Relaxed structures from a DFT study of Hf on Mg's site in MgO (Fm-3m)

They can include metastable forms and reference structures, such as a clean host or a free molecule. Learned potentials proposed many of the starting structures, and made any amorphous part.

A periodic cell (HfMg79O80, charge +2), relaxed in HSE06:
160
Lattice="4.2019 8.4039 -8.4039 8.4039 8.4039 4.2019 8.4039 -8.4039 4.2019" pbc="T T T"
O 6.29 6.315 -6.315
Mg 4.201 6.236 -6.237
Mg 6.368 8.404 -6.237
O 8.402 2.096 -4.203
Mg 10.438 2.168 -4.203
O 2.1 4.202 -4.202
Mg 4.201 4.19 -4.189
O 6.298 4.204 -4.204
Mg 8.391 4.215 -4.202
O 10.51 4.204 -4.203
O 4.2 6.309 -4.201
Mg 6.307 6.298 -4.189
O 8.4 6.306 -4.206
Mg 10.504 6.312 -4.202
O 6.294 8.404 -4.202
Mg 8.417 8.404 -4.191
O 10.503 8.404 -4.204
O 8.4 10.503 -4.206
Mg 10.504 10.497 -4.202
O 10.51 12.605 -4.203
Mg 6.302 0 -2.101
O 8.404 0 -2.109
O 12.605 0 -2.13
O 2.088 2.09 -2.088
Mg 4.214 2.107 -2.105
O 6.302 2.101 -2.101
Mg 8.39 2.107 -2.097
O 10.517 2.09 -2.114
O 14.693 2.09 -2.113
O 4.199 4.201 -2.097
Mg 6.302 4.202 -2.101
O 8.405 4.201 -2.105
Mg 10.498 4.216 -2.097
O 12.604 4.204 -2.107
Mg 14.71 4.216 -2.095
O 6.302 6.303 -2.101
Mg 8.404 6.302 -2.107
O 10.503 6.304 -2.102
Mg 12.605 6.312 -2.101
O 14.705 6.304 -2.1
Mg 6.302 8.404 -2.101
O 8.402 8.404 -2.106
Mg 10.509 8.404 -2.108
O 12.604 8.404 -2.1
Mg 14.699 8.404 -2.106
O 16.807 8.404 -2.094
Mg 8.404 10.507 -2.107
O 10.503 10.505 -2.102
Mg 12.605 10.497 -2.101
O 14.705 10.505 -2.1
Mg 10.498 12.593 -2.097
O 12.604 12.605 -2.107
Mg 14.71 12.593 -2.095
Mg 10.438 0 -2.035
Mg 12.605 2.168 -2.035
Mg 6.309 -2.102 0
O 8.407 -2.098 -0.004
Mg 10.498 -2.105 0.013
Hf 0 0 0
O 2.071 0 0
Mg 4.247 0.001 0.002
O 6.308 0 -0.001
Mg 8.392 0.001 0.013
O 10.511 0 0
Mg 12.604 0.001 0.045
O 4.203 2.096 0.001
Mg 6.309 2.103 0
O 8.407 2.099 -0.003
Mg 10.498 2.106 0.013
O 12.604 2.096 0.001
Mg 14.71 2.107 0.013
Mg 2.167 2.168 0.001
Mg 4.214 4.215 0
O 6.306 4.204 0.002
Mg 8.403 4.19 -0.013
O 10.504 4.202 0
Mg 12.605 4.215 0.013
O 14.702 4.201 -0.002
Mg 16.795 4.19 0
Mg 18.842 6.236 -0.001
Mg 6.298 6.298 -0.013
O 8.404 6.309 -0.001
Mg 10.511 6.299 -0.013
O 12.601 6.306 0.003
Mg 14.7 6.302 -0.001
O 16.806 6.309 -0.001
Mg 8.405 8.404 -0.046
O 10.497 8.404 0
Mg 12.617 8.404 -0.013
O 14.701 8.404 0.001
Mg 16.762 8.404 -0.002
O 18.937 8.404 -0.001
Mg 10.511 10.51 -0.013
O 12.601 10.503 0.003
Mg 14.7 10.507 -0.001
Mg 8.404 6.236 2.035
Mg 10.571 8.404 2.035
O 4.201 -4.201 2.101
Mg 6.298 -4.188 2.095
O 8.405 -4.2 2.106
Mg 10.51 -4.188 2.097
Mg 4.215 -2.105 2.107
O 6.304 -2.1 2.1
Mg 8.404 -2.092 2.101
O 10.506 -2.1 2.102
Mg 12.605 -2.102 2.107
O 4.201 0.001 2.094
Mg 6.31 0.001 2.106
O 8.405 0 2.1
Mg 10.499 0.001 2.108
O 12.606 0.001 2.106
Mg 4.215 2.106 2.107
O 6.304 2.101 2.1
Mg 8.404 2.093 2.101
O 10.506 2.101 2.102
Mg 12.605 2.103 2.107
O 14.706 2.101 2.101
O 4.201 4.202 2.101
Mg 6.298 4.189 2.095
O 8.405 4.201 2.106
Mg 10.51 4.189 2.097
O 12.603 4.204 2.105
Mg 14.706 4.202 2.101
O 16.809 4.204 2.097
O 6.315 6.315 2.113
O 10.492 6.315 2.114
Mg 12.618 6.298 2.097
O 14.706 6.304 2.101
Mg 16.794 6.298 2.105
O 18.92 6.315 2.088
O 8.404 8.404 2.13
O 12.605 8.404 2.109
O 8.403 -6.331 4.202
Mg 8.403 -4.154 4.202
O 10.499 -4.2 4.203
O 8.403 -2.095 4.202
Mg 10.504 -2.092 4.202
O 12.609 -2.098 4.206
Mg 8.403 0 4.202
O 10.505 0.001 4.203
Mg 12.592 0 4.191
O 14.714 0 4.202
O 8.403 2.096 4.202
Mg 10.504 2.093 4.202
O 12.609 2.099 4.206
Mg 14.702 2.107 4.189
O 16.808 2.096 4.201
Mg 8.403 4.155 4.202
O 10.499 4.201 4.203
Mg 12.618 4.19 4.202
O 14.71 4.201 4.204
Mg 16.807 4.215 4.189
Mg 10.57 6.236 4.203
O 8.403 6.332 4.202
O 12.606 6.309 4.203
Mg 14.641 0 6.237
Mg 16.808 2.168 6.237
Mg 12.592 -2.105 6.296
Mg 12.592 2.106 6.296
O 14.719 2.09 6.315

A periodic cell (HfMg79O80, charge +1, net moment 1 μB), relaxed in HSE06:
160
Lattice="4.2019 8.4039 -8.4039 8.4039 8.4039 4.2019 8.4039 -8.4039 4.2019" pbc="T T T"
O 6.296 6.308 -6.308
Mg 8.414 6.303 -6.296
Mg 6.336 8.404 -6.268
O 8.413 8.404 -6.295
Mg 8.414 10.506 -6.296
Mg 4.201 6.265 -6.238
O 8.39 2.106 -4.204
Mg 10.439 2.14 -4.203
O 2.1 4.202 -4.202
Mg 4.201 4.195 -4.191
O 6.298 4.206 -4.203
Mg 8.392 4.21 -4.202
O 10.507 4.198 -4.203
O 4.199 6.299 -4.189
Mg 6.306 6.303 -4.191
O 8.404 6.302 -4.202
Mg 10.505 6.306 -4.201
O 6.307 8.404 -4.193
Mg 8.412 8.404 -4.194
O 10.507 8.404 -4.2
O 8.404 10.507 -4.202
Mg 10.505 10.502 -4.201
O 10.507 12.611 -4.203
Mg 6.302 0 -2.101
O 8.394 0 -2.096
Mg 10.47 0.001 -2.067
O 2.095 2.096 -2.095
Mg 4.212 2.102 -2.105
O 6.302 2.103 -2.101
Mg 8.392 2.102 -2.097
O 10.509 2.096 -2.107
O 14.7 2.096 -2.106
O 4.2 4.199 -2.097
Mg 6.302 4.202 -2.101
O 8.404 4.199 -2.105
Mg 10.5 4.208 -2.098
O 12.604 4.198 -2.104
Mg 14.709 4.208 -2.097
O 6.302 6.302 -2.101
Mg 8.405 6.301 -2.106
O 10.506 6.301 -2.104
Mg 12.606 6.306 -2.102
O 14.703 6.301 -2.103
Mg 6.302 8.404 -2.101
O 8.406 8.404 -2.105
Mg 10.511 8.404 -2.106
O 12.607 8.404 -2.104
Mg 14.701 8.404 -2.107
Mg 8.405 10.508 -2.106
O 10.506 10.508 -2.104
Mg 12.606 10.502 -2.102
O 14.703 10.508 -2.103
Mg 10.5 12.601 -2.098
O 12.604 12.611 -2.104
Mg 14.709 12.601 -2.097
O 12.604 0.001 -2.024
Mg 12.604 2.14 -2.036
Mg 6.308 -2.103 0.002
O 8.404 -2.102 0.001
Mg 10.497 -2.101 0.011
Hf -0.001 0.001 0
O 2.177 0 0.001
Mg 4.237 0 0.003
O 6.306 0 0.003
Mg 8.396 0 0.009
O 10.496 0 0.01
Mg 12.603 0 0.036
Mg 2.165 2.14 0.001
O 4.214 2.106 0.002
Mg 6.308 2.104 0.002
O 8.404 2.103 0.001
Mg 10.497 2.102 0.011
O 12.603 2.106 0.013
Mg 14.71 2.102 0.011
Mg 4.212 4.21 0
O 6.306 4.206 0.001
Mg 8.404 4.195 -0.011
O 10.504 4.202 0
Mg 12.605 4.21 0.011
O 14.702 4.199 -0.001
Mg 16.796 4.194 0
Mg 6.298 6.303 -0.011
O 8.405 6.299 -0.013
Mg 10.511 6.303 -0.011
O 12.605 6.302 0
Mg 14.701 6.301 -0.002
O 16.794 6.299 -0.002
Mg 18.843 6.265 -0.001
Mg 8.406 8.404 -0.036
O 10.512 8.404 -0.01
Mg 12.613 8.404 -0.009
O 14.702 8.404 -0.003
Mg 16.771 8.404 -0.002
O 18.831 8.404 0
Mg 10.511 10.506 -0.011
O 12.605 10.507 0
Mg 14.701 10.508 -0.002
Mg 8.404 6.265 2.036
O 8.405 8.404 2.024
O 4.201 -4.202 2.101
Mg 6.3 -4.196 2.097
O 8.404 -4.206 2.104
Mg 10.508 -4.196 2.098
O 6.306 -2.103 2.103
Mg 8.403 -2.097 2.102
O 10.502 -2.103 2.104
Mg 12.604 -2.103 2.106
Mg 6.308 0 2.107
O 8.401 0 2.104
Mg 10.498 0 2.106
O 12.602 0 2.105
O 6.306 2.104 2.103
Mg 8.403 2.098 2.102
O 10.502 2.104 2.104
Mg 12.604 2.104 2.106
O 14.706 2.103 2.101
O 4.201 4.202 2.101
Mg 6.3 4.197 2.097
O 8.404 4.207 2.104
Mg 10.508 4.197 2.098
O 12.604 4.206 2.105
Mg 14.706 4.202 2.101
O 16.808 4.206 2.097
O 6.308 6.308 2.106
O 10.499 6.308 2.107
Mg 12.616 6.303 2.097
O 14.706 6.302 2.101
Mg 16.796 6.303 2.105
O 18.913 6.308 2.095
Mg 10.539 8.404 2.067
O 12.614 8.404 2.096
O 8.403 -6.316 4.202
Mg 8.403 -4.175 4.202
O 10.501 -4.206 4.203
O 8.403 -2.102 4.202
Mg 10.503 -2.097 4.201
O 12.605 -2.102 4.203
Mg 8.403 0 4.202
O 10.502 0 4.2
Mg 12.597 0 4.194
O 14.701 0 4.193
O 8.403 2.102 4.202
Mg 10.503 2.098 4.201
O 12.605 2.103 4.203
Mg 14.702 2.102 4.191
O 16.809 2.106 4.189
Mg 8.403 4.176 4.202
O 10.501 4.207 4.203
Mg 12.616 4.194 4.202
O 14.71 4.199 4.203
Mg 16.807 4.21 4.191
O 8.404 6.317 4.202
Mg 10.569 6.265 4.203
O 12.618 6.299 4.204
Mg 16.808 2.14 6.238
Mg 12.594 -2.101 6.296
O 12.596 0 6.295
Mg 14.673 0 6.269
Mg 12.594 2.102 6.296
O 14.712 2.096 6.308

A periodic cell (HfMg79O80, net moment 2 μB), relaxed in HSE06:
160
Lattice="4.2019 8.4039 -8.4039 8.4039 8.4039 4.2019 8.4039 -8.4039 4.2019" pbc="T T T"
Mg 4.202 6.271 -6.268
O 6.306 6.295 -6.297
Mg 6.353 8.405 -6.266
O 8.436 8.405 -6.274
O 8.384 2.114 -4.205
Mg 10.477 2.11 -4.204
O 2.1 4.203 -4.202
Mg 4.2 4.195 -4.194
O 6.299 4.204 -4.2
Mg 8.398 4.205 -4.202
O 10.497 4.21 -4.201
O 4.201 6.296 -4.192
Mg 6.306 6.301 -4.195
O 8.405 6.302 -4.197
Mg 10.503 6.305 -4.2
O 6.322 8.405 -4.18
Mg 8.416 8.405 -4.189
O 10.512 8.405 -4.194
O 8.405 10.507 -4.197
Mg 10.503 10.504 -4.2
O 10.497 12.599 -4.201
Mg 6.302 0.001 -2.101
O 8.396 0.001 -2.101
Mg 10.503 0.001 -2.12
O 2.1 2.099 -2.1
Mg 4.206 2.098 -2.097
O 6.302 2.101 -2.101
Mg 8.399 2.098 -2.105
O 10.505 2.099 -2.102
Mg 12.606 2.134 -2.067
O 14.71 2.11 -2.095
O 4.201 4.2 -2.1
Mg 6.302 4.2 -2.101
O 8.404 4.2 -2.102
Mg 10.502 4.206 -2.102
O 12.604 4.212 -2.093
Mg 14.708 4.206 -2.1
O 6.302 6.3 -2.101
Mg 8.404 6.299 -2.102
O 10.505 6.305 -2.099
Mg 12.605 6.306 -2.097
O 14.7 6.303 -2.103
Mg 16.798 6.301 -2.105
Mg 6.302 8.405 -2.101
O 8.408 8.405 -2.098
Mg 10.509 8.405 -2.097
O 12.604 8.405 -2.099
Mg 14.697 8.405 -2.109
Mg 8.404 10.51 -2.102
O 10.505 10.504 -2.099
Mg 12.605 10.503 -2.097
O 14.7 10.506 -2.103
Mg 16.798 10.508 -2.105
Mg 10.502 12.603 -2.102
O 12.604 12.597 -2.093
Mg 14.708 12.603 -2.1
O 12.675 0.001 -2.002
O 18.752 8.404 -0.07
Mg 6.308 -2.104 0.001
O 8.405 -2.098 -0.003
Mg 10.502 -2.097 0.001
Hf -0.001 0.001 0
Mg 4.245 0.001 0.014
O 6.311 0.001 0.003
Mg 8.405 0.001 -0.005
O 10.504 0.001 -0.004
Mg 12.613 0.001 0.025
Mg 2.127 2.11 0.002
O 4.221 2.114 0.003
Mg 6.308 2.106 0.001
O 8.405 2.1 -0.003
Mg 10.502 2.099 0.001
O 12.605 2.11 0.01
Mg 14.71 2.104 0.007
Mg 4.206 4.205 0
O 6.306 4.204 -0.002
Mg 8.405 4.195 -0.008
O 10.504 4.203 0
Mg 12.604 4.21 0.008
O 14.702 4.202 0.002
Mg 16.802 4.2 0
Mg 6.298 6.301 -0.007
O 8.403 6.296 -0.01
Mg 10.506 6.306 -0.001
O 12.604 6.305 0.003
Mg 14.7 6.299 0
O 16.788 6.291 -0.003
Mg 18.881 6.295 -0.002
Mg 8.395 8.405 -0.025
O 10.504 8.405 0.004
Mg 12.603 8.405 0.005
O 14.697 8.405 -0.003
Mg 16.764 8.405 -0.013
Mg 10.506 10.503 -0.001
O 12.604 10.504 0.003
Mg 14.7 10.51 0
O 2.256 0.001 0.071
O 8.333 8.405 2.002
O 4.201 -4.201 2.101
Mg 6.3 -4.198 2.101
O 8.404 -4.192 2.093
Mg 10.506 -4.198 2.102
Mg 4.21 -2.103 2.105
O 6.308 -2.101 2.103
Mg 8.404 -2.097 2.097
O 10.503 -2.099 2.099
Mg 12.604 -2.105 2.102
Mg 6.312 0.001 2.109
O 8.404 0.001 2.099
Mg 10.5 0.001 2.097
O 12.6 0.001 2.098
Mg 4.21 2.104 2.105
O 6.308 2.102 2.103
Mg 8.404 2.099 2.097
O 10.503 2.101 2.099
Mg 12.604 2.106 2.102
O 14.706 2.105 2.101
O 4.201 4.203 2.101
Mg 6.3 4.199 2.101
O 8.404 4.193 2.093
Mg 10.506 4.199 2.102
O 12.605 4.206 2.102
Mg 14.706 4.205 2.101
O 16.807 4.206 2.1
O 6.298 6.295 2.095
Mg 8.402 6.271 2.067
O 10.504 6.306 2.102
Mg 12.61 6.307 2.105
O 14.706 6.304 2.101
Mg 16.803 6.307 2.097
O 18.909 6.306 2.1
Mg 10.505 8.405 2.12
O 12.613 8.405 2.101
O 8.403 -6.208 4.202
Mg 8.403 -4.175 4.202
O 10.512 -4.193 4.202
O 8.403 -2.097 4.202
Mg 10.505 -2.099 4.2
O 12.603 -2.102 4.198
Mg 8.403 0.001 4.202
O 10.496 0.001 4.194
Mg 12.592 0.001 4.189
O 14.686 0.001 4.18
O 8.403 2.099 4.202
Mg 10.505 2.1 4.2
O 12.603 2.103 4.198
Mg 14.702 2.104 4.195
O 16.807 2.11 4.192
Mg 8.403 4.177 4.202
O 10.512 4.195 4.202
Mg 12.61 4.2 4.202
O 14.71 4.202 4.2
Mg 16.808 4.21 4.194
O 8.403 6.209 4.202
Mg 10.531 6.295 4.204
O 12.625 6.291 4.205
O 12.572 0.001 6.274
Mg 14.655 0.001 6.267
O 14.702 2.11 6.297
Mg 16.806 2.134 6.269

A periodic cell (HfMg79O80, charge +2), relaxed in DD-r2SCAN (33.3% exact exchange):
160
Lattice="4.1658 8.3316 -8.3316 8.3316 8.3316 4.1658 8.3316 -8.3316 4.1658" pbc="T T T"
O 6.235 6.26 -6.261
Mg 4.165 6.181 -6.182
Mg 6.314 8.332 -6.182
O 8.329 2.078 -4.166
Mg 10.347 2.15 -4.166
O 2.082 4.166 -4.165
Mg 4.165 4.153 -4.153
O 6.244 4.168 -4.168
Mg 8.318 4.178 -4.165
O 10.419 4.168 -4.167
Mg 6.252 6.243 -4.152
O 4.164 6.253 -4.164
O 8.328 6.251 -4.17
Mg 10.414 6.257 -4.166
O 6.241 8.332 -4.165
Mg 8.344 8.332 -4.154
O 10.413 8.332 -4.167
O 8.327 10.412 -4.17
Mg 10.414 10.406 -4.166
O 10.419 12.495 -4.167
Mg 6.248 0 -2.083
O 8.331 0 -2.09
O 12.496 0 -2.106
O 2.07 2.071 -2.07
Mg 4.178 2.088 -2.087
O 6.248 2.083 -2.083
Mg 8.318 2.088 -2.078
O 10.426 2.071 -2.095
O 14.567 2.071 -2.095
O 4.163 4.164 -2.078
Mg 6.248 4.166 -2.083
O 8.333 4.164 -2.087
Mg 10.408 4.18 -2.079
O 12.496 4.168 -2.087
Mg 14.584 4.18 -2.076
O 6.248 6.249 -2.083
Mg 8.331 6.247 -2.089
O 10.413 6.249 -2.084
O 14.578 6.249 -2.081
Mg 12.497 6.257 -2.083
Mg 6.248 8.332 -2.083
O 8.33 8.332 -2.088
Mg 10.419 8.332 -2.09
O 12.495 8.332 -2.082
Mg 14.572 8.332 -2.087
O 16.662 8.332 -2.076
Mg 8.331 10.416 -2.089
O 10.413 10.414 -2.084
Mg 12.497 10.406 -2.083
O 14.578 10.414 -2.081
Mg 10.408 12.483 -2.079
O 12.496 12.495 -2.087
Mg 14.584 12.483 -2.076
Mg 10.347 0 -2.016
Mg 12.496 2.15 -2.016
Mg 6.254 -2.084 0.001
O 8.335 -2.081 -0.003
Mg 10.408 -2.088 0.014
Hf -0.001 0 0
O 2.059 0 0.001
Mg 4.21 0 0.002
O 6.253 0 0
Mg 8.32 0 0.014
O 10.42 0 0.001
Mg 12.495 0 0.045
O 4.167 2.078 0.001
Mg 6.254 2.084 0.001
O 8.335 2.081 -0.003
Mg 10.408 2.088 0.014
O 12.496 2.078 0.002
Mg 14.584 2.088 0.014
Mg 2.149 2.15 0.001
Mg 4.178 4.178 0
O 6.252 4.168 0.002
Mg 8.331 4.153 -0.012
O 10.414 4.166 0
Mg 12.497 4.178 0.013
O 14.576 4.164 -0.002
Mg 16.65 4.153 0
Mg 6.244 6.243 -0.013
Mg 10.42 6.244 -0.013
Mg 14.573 6.247 0
Mg 18.679 6.181 0
O 8.332 6.253 -0.001
O 12.493 6.251 0.004
O 16.661 6.253 -0.001
Mg 8.333 8.332 -0.044
O 10.408 8.332 0
Mg 12.508 8.332 -0.013
O 14.575 8.332 0.001
Mg 16.618 8.332 -0.001
O 18.769 8.332 0
Mg 10.42 10.419 -0.013
O 12.493 10.412 0.004
Mg 14.573 10.416 0
Mg 8.332 6.181 2.017
Mg 10.481 8.332 2.017
O 4.165 -4.166 2.083
Mg 6.244 -4.152 2.077
O 8.332 -4.164 2.088
Mg 10.42 -4.152 2.079
Mg 4.179 -2.088 2.09
O 6.249 -2.082 2.082
Mg 8.331 -2.074 2.083
O 10.415 -2.082 2.085
Mg 12.496 -2.084 2.09
O 4.166 0 2.077
Mg 6.255 0 2.088
O 8.333 0 2.082
Mg 10.409 0 2.091
O 12.498 0 2.088
Mg 4.179 2.088 2.09
O 6.249 2.082 2.082
Mg 8.331 2.074 2.083
O 10.415 2.082 2.085
Mg 12.496 2.084 2.09
O 14.58 2.083 2.083
O 4.165 4.166 2.083
Mg 6.244 4.152 2.077
O 8.332 4.164 2.088
Mg 10.42 4.152 2.079
O 12.495 4.168 2.087
Mg 14.58 4.166 2.083
O 16.665 4.168 2.079
Mg 12.51 6.243 2.079
O 14.58 6.249 2.083
Mg 16.649 6.243 2.087
O 6.261 6.26 2.096
O 10.402 6.26 2.096
O 18.758 6.26 2.07
O 8.331 8.332 2.107
O 12.497 8.332 2.091
O 8.331 -6.272 4.166
O 10.409 -4.164 4.167
Mg 8.331 -4.119 4.166
O 8.331 -2.078 4.166
Mg 10.414 -2.074 4.166
O 12.5 -2.081 4.17
Mg 8.331 0 4.166
O 10.415 0 4.168
Mg 12.484 0 4.155
O 14.587 0 4.166
O 8.331 2.078 4.166
Mg 10.414 2.074 4.166
O 12.5 2.081 4.17
Mg 14.576 2.088 4.153
O 16.664 2.078 4.164
Mg 8.331 4.119 4.166
O 10.409 4.164 4.167
Mg 12.51 4.153 4.166
O 14.584 4.164 4.168
Mg 16.663 4.178 4.153
Mg 10.481 6.181 4.167
O 8.331 6.272 4.166
O 12.499 6.253 4.167
Mg 12.483 -2.088 6.243
Mg 14.514 0 6.182
Mg 12.483 2.088 6.243
Mg 16.663 2.15 6.182
O 14.593 2.071 6.261

A periodic cell (HfMg79O80, charge +1, net moment 1 μB), relaxed in DD-r2SCAN (33.3% exact exchange):
160
Lattice="4.1658 8.3316 -8.3316 8.3316 8.3316 4.1658 8.3316 -8.3316 4.1658" pbc="T T T"
O 6.242 6.254 -6.254
Mg 4.164 6.209 -6.183
Mg 8.342 6.248 -6.242
Mg 6.283 8.332 -6.213
O 8.341 8.332 -6.241
Mg 8.342 10.415 -6.242
O 8.318 2.088 -4.167
Mg 10.349 2.123 -4.166
O 2.082 4.166 -4.165
Mg 4.165 4.158 -4.154
O 6.244 4.169 -4.167
Mg 8.32 4.174 -4.166
O 10.416 4.163 -4.166
O 4.163 6.244 -4.152
Mg 6.252 6.248 -4.155
O 8.331 6.248 -4.166
Mg 10.415 6.252 -4.165
O 6.253 8.332 -4.156
Mg 8.34 8.332 -4.158
O 10.416 8.332 -4.164
O 8.331 10.416 -4.166
Mg 10.415 10.411 -4.165
O 10.416 12.5 -4.166
Mg 6.248 0 -2.083
O 8.322 0 -2.077
O 2.077 2.078 -2.076
Mg 4.176 2.083 -2.086
O 6.248 2.084 -2.083
Mg 8.32 2.083 -2.079
O 10.419 2.078 -2.089
O 14.574 2.078 -2.088
O 4.164 4.163 -2.078
Mg 6.248 4.166 -2.083
O 8.332 4.163 -2.087
Mg 10.41 4.172 -2.08
O 12.496 4.163 -2.085
Mg 14.582 4.172 -2.079
O 6.248 6.247 -2.083
Mg 8.332 6.246 -2.088
O 10.416 6.247 -2.086
O 14.576 6.247 -2.084
Mg 12.497 6.252 -2.083
Mg 6.248 8.332 -2.083
O 8.334 8.332 -2.087
Mg 10.42 8.332 -2.088
O 12.498 8.332 -2.085
Mg 14.574 8.332 -2.089
Mg 8.333 10.417 -2.088
O 10.416 10.417 -2.086
Mg 12.497 10.411 -2.083
O 14.576 10.417 -2.084
Mg 10.41 12.491 -2.08
O 12.496 12.5 -2.085
Mg 14.582 12.491 -2.079
Mg 10.378 0 -2.048
O 12.496 0 -2.002
Mg 12.496 2.123 -2.018
Mg 6.254 -2.086 0.002
O 8.332 -2.084 0.001
Mg 10.407 -2.084 0.012
Hf -0.001 0 0
O 2.162 0 0.001
Mg 4.202 0 0.003
O 6.252 0 0.003
Mg 8.323 0 0.009
O 10.406 0 0.01
Mg 12.494 0 0.037
Mg 2.147 2.123 0.001
O 4.179 2.088 0.002
Mg 6.254 2.086 0.002
O 8.332 2.084 0.001
Mg 10.407 2.084 0.012
O 12.495 2.088 0.014
Mg 14.583 2.083 0.011
Mg 4.176 4.174 0.001
O 6.252 4.169 0.002
Mg 8.331 4.158 -0.011
O 10.414 4.166 0
Mg 12.496 4.174 0.012
O 14.576 4.163 -0.001
Mg 16.651 4.158 0
Mg 6.244 6.248 -0.011
O 8.333 6.244 -0.013
Mg 10.421 6.248 -0.011
O 12.496 6.248 0
Mg 14.574 6.246 -0.001
O 16.649 6.244 -0.002
Mg 18.681 6.209 0
Mg 8.334 8.332 -0.036
O 10.422 8.332 -0.01
Mg 12.504 8.332 -0.008
O 14.575 8.332 -0.003
Mg 16.626 8.332 -0.002
O 18.665 8.332 0
Mg 10.421 10.415 -0.011
O 12.496 10.416 0
Mg 14.574 10.417 -0.001
Mg 8.332 6.209 2.018
O 8.332 8.332 2.003
Mg 10.45 8.332 2.048
O 4.165 -4.166 2.083
Mg 6.246 -4.16 2.079
O 8.332 -4.169 2.085
Mg 10.418 -4.16 2.081
O 6.251 -2.085 2.085
Mg 8.331 -2.08 2.084
O 10.412 -2.085 2.087
Mg 12.495 -2.086 2.089
Mg 6.254 0 2.089
O 8.329 0 2.086
Mg 10.408 0 2.089
O 12.494 0 2.088
O 6.251 2.085 2.085
Mg 8.331 2.08 2.084
O 10.412 2.085 2.087
Mg 12.495 2.086 2.089
O 14.58 2.084 2.083
O 4.165 4.166 2.083
Mg 6.246 4.16 2.079
O 8.332 4.169 2.085
Mg 10.418 4.16 2.081
O 12.496 4.169 2.088
Mg 14.58 4.166 2.083
O 16.664 4.169 2.079
Mg 12.508 6.248 2.08
O 14.58 6.247 2.083
Mg 16.652 6.248 2.087
O 6.254 6.254 2.089
O 10.409 6.254 2.089
O 18.751 6.254 2.077
O 12.506 8.332 2.078
O 8.331 -6.254 4.166
O 10.412 -4.169 4.167
Mg 8.331 -4.14 4.166
O 8.331 -2.084 4.166
Mg 10.413 -2.08 4.166
O 12.497 -2.084 4.167
Mg 8.331 0 4.166
O 10.411 0 4.165
Mg 12.488 0 4.159
O 14.575 0 4.157
O 8.331 2.084 4.166
Mg 10.413 2.08 4.166
O 12.497 2.084 4.167
Mg 14.576 2.083 4.155
O 16.665 2.088 4.153
Mg 8.331 4.14 4.166
O 10.412 4.169 4.167
Mg 12.508 4.158 4.167
O 14.584 4.163 4.167
Mg 16.663 4.174 4.155
Mg 10.479 6.209 4.167
O 12.51 6.244 4.168
O 8.331 6.254 4.166
Mg 12.486 -2.084 6.242
O 12.487 0 6.241
Mg 14.545 0 6.213
Mg 12.486 2.084 6.242
Mg 16.663 2.123 6.184
O 14.586 2.078 6.254
